Relaxed structures from a DFT study of a free-standing (110) film of 3 cation layers cut from rock salt (Fm-3m) ZnO; bare

They can include metastable forms, forms that only their symmetry keeps from distorting, and reference structures, such as a clean host or a free molecule. Many lattices were held, and may come from another functional. Learned potentials proposed many of the starting structures, and made any amorphous part.

A film (3 O and 3 Zn atoms), relaxed in r2SCAN+rVV10:
6
Lattice="3.0118 0 0 0 4.2594 0 0 0 16.9" pbc="T T F"
O 2.989 2.047 6.999
Zn 2.989 4.18 7.027
O 1.483 4.177 8.45
Zn 1.483 2.049 8.45
O 2.989 2.047 9.901
Zn 2.99 4.18 9.873

A film (3 O and 3 Zn atoms), relaxed in r2SCAN+rVV10:
6
Lattice="3.0118 0 0 0 4.2594 0 0 0 17.2" pbc="T T F"
O 0.978 1.754 6.988
Zn 2.509 0.658 7.148
Zn 1.483 2.188 8.908
O 1.728 4.153 8.853
Zn 0.175 0.039 10.129
O 0.022 2.064 10.212

A bulk crystal (ZnO), relaxed in r2SCAN+rVV10 with the lattice free:
{"group": "F-43m", "cell": {"a": 4.545}, "sites": [["O", "4d", 0.25, 0.25, 0.75], ["Zn", "4a", 0, 0, 0]]}
